Crystal record: Rb2Cs2OBr2 (I4/mmm)

This crystal was built from Rb2K2OBr2 (I4/mmm; itself a constructed crystal) by replacing K by Cs.

Method
The geometry is from HSE06 (VASP, 520 eV cutoff) under symmetry constraints. Values from r2SCAN (VASP) follow a separate relaxation.

Computing times, on virtual CPUs of a shared Intel Xeon server
Method | k-points | One run
HSE06 (VASP) | 4×4×4 | 14 min on 16 CPUs
r2SCAN (VASP) | 5×5×5 | 5.5 min on 1 CPU
revTPSS (VASP) | 5×5×5 | 1.9 min on 6 CPUs
LC-ωPBE (VASP) | 3×3×3 | 3 min on 6 CPUs
One run is the wall time to compute the 7-atom cell from scratch, at fixed geometry with those k-points, plus any analysis of its bands, orbitals and charges, which differs between methods. Semilocal runs correct the energies, forces and stresses of HSE06 (VASP) for a coarse k-mesh, and a single run's time leaves them out.

A machine-learned potential finds that this structure, once disturbed, distorts and gains at least 13 meV per atom. The formation energy's elemental references include the Br2 molecule. The HSE06 k-mesh is coarse, which can put its gap about 0.05 eV off.

Structure
data_Rb2Cs2OBr2
_symmetry_space_group_name_H-M 'I4/mmm'
_symmetry_Int_Tables_number 139
_cell_length_a 5.796
_cell_length_b 5.796
_cell_length_c 17.381
_cell_angle_alpha 90
_cell_angle_beta 90
_cell_angle_gamma 90
loop_
_atom_site_label
_atom_site_fract_x
_atom_site_fract_y
_atom_site_fract_z
O1 0 0 0
Cs1 0 0.5 0
Br1 0 0 0.3544
Rb1 0 0 0.1542

Properties
Property | Method and value
Band gap (eV) | HSE06 gives 1.49, r2SCAN gives 0.68
Formation energy (eV/atom) | HSE06 gives −1.480, r2SCAN gives −1.643
Volume per atom (Å³) | HSE06 gives 41.71, r2SCAN gives 41.09

In HSE06 the gap is direct; the valence edge is mainly O p; the conduction edge is mainly Br s and Rb s. LC-ωPBE typically makes a semiconductor's gap 4.5 eV too wide. The hybrid LC-ωPBE in the program VASP disagrees on the band gap, giving 6.53 eV. vdW-DF2 typically makes a semiconductor's gap 1.0 eV too narrow. VdW-DF2 in the program VASP disagrees on the band gap, giving 0.00 eV.

Stability
At 0 K, PBEsol in the program VASP finds it unstable, with imaginary vibration at the zone centre (down to 27i cm⁻¹), though local-orbital BLYP+D3 in the program SIESTA finds no imaginary vibration at the zone centre.